Relaxed crystal structures

(PCl4)(ICl2) (P-421m), relaxed in r2SCAN+rVV10:
{"group": "P-42_1m", "cell": {"a": 9.27, "c": 5.591}, "sites": [["P", "2a", 0, 0, 0], ["I", "2c", 0, 0.5, 0.3343], ["Cl", "4e", 0.1957, 0.6957, 0.3369], ["Cl", "8f", 0.0857, 0.855, 0.7894]]}

BeZr6I12 (R-3), relaxed in r2SCAN+rVV10:
{"group": "R-3", "cell": {"a": 14.661, "c": 10.036}, "sites": [["Be", "3a", 0, 0, 0], ["Zr", "18f", 0.1495, 0.107, 0.1387], ["I", "18f", 0.3112, 0.0805, 0.0017], ["I", "18f", 0.051, 0.1785, 0.3278]]}

IF7 (Aea2), relaxed in r2SCAN+rVV10:
{"group": "Aea2", "cell": {"a": 8.797, "b": 8.451, "c": 5.93}, "sites": [["I", "4a", 0, 0, 0], ["F", "4a", 0, 0, 0.3152], ["F", "8b", 0.1043, 0.1825, 0.0907], ["F", "8b", 0.1005, 0.0799, 0.745], ["F", "8b", 0.1676, 0.8736, 0.0115]]}

SI2O6 (C2/c), relaxed in r2SCAN+rVV10:
{"group": "C2/c", "cell": {"a": 15.198, "b": 4.681, "c": 9.827, "beta": 125.15}, "sites": [["S", "4e", 0, 0.8148, 0.25], ["I", "8f", 0.1635, 0.2898, 0.2531], ["O", "8f", 0.2841, 0.0099, 0.3583], ["O", "8f", 0.0947, -0.0026, 0.3687], ["O", "8f", 0.0214, 0.6385, 0.1471]]}

IO2 (P21/c), relaxed in r2SCAN+rVV10:
{"group": "P2_1/c", "cell": {"a": 11.604, "b": 4.813, "c": 7.238, "beta": 88.41}, "sites": [["I", "4e", 0.1171, 0.0071, 0.242], ["I", "4e", 0.3664, 0.5034, 0.1803], ["O", "4e", -0.0021, 0.2683, 0.3671], ["O", "4e", 0.2427, 0.7218, 0.1158], ["O", "4e", 0.2933, 0.2742, 0.3453], ["O", "4e", 0.4419, 0.7232, 0.3387]]}

IO2 (P21/c), relaxed in r2SCAN+rVV10:
{"group": "P2_1/c", "cell": {"a": 8.434, "b": 6.682, "c": 8.266, "beta": 125.39}, "sites": [["I", "4e", 0.1381, 0.1305, 0.3275], ["I", "4e", 0.3235, 0.7567, 0.1836], ["O", "4e", 0.0588, 0.7428, 0.0521], ["O", "4e", 0.3148, 0.0482, 0.2621], ["O", "4e", 0.3099, 0.4484, 0.1002], ["O", "4e", 0.3198, 0.6492, 0.4783]]}

IO2 (P21/c), relaxed in r2SCAN:
{"group": "P2_1/c", "cell": {"a": 8.547, "b": 6.808, "c": 8.365, "beta": 124.69}, "sites": [["I", "4e", 0.1408, 0.1242, 0.328], ["I", "4e", 0.315, 0.7555, 0.1754], ["O", "4e", 0.0575, 0.7413, 0.0507], ["O", "4e", 0.3092, 0.0432, 0.256], ["O", "4e", 0.308, 0.4537, 0.0942], ["O", "4e", 0.3164, 0.6516, 0.4761]]}
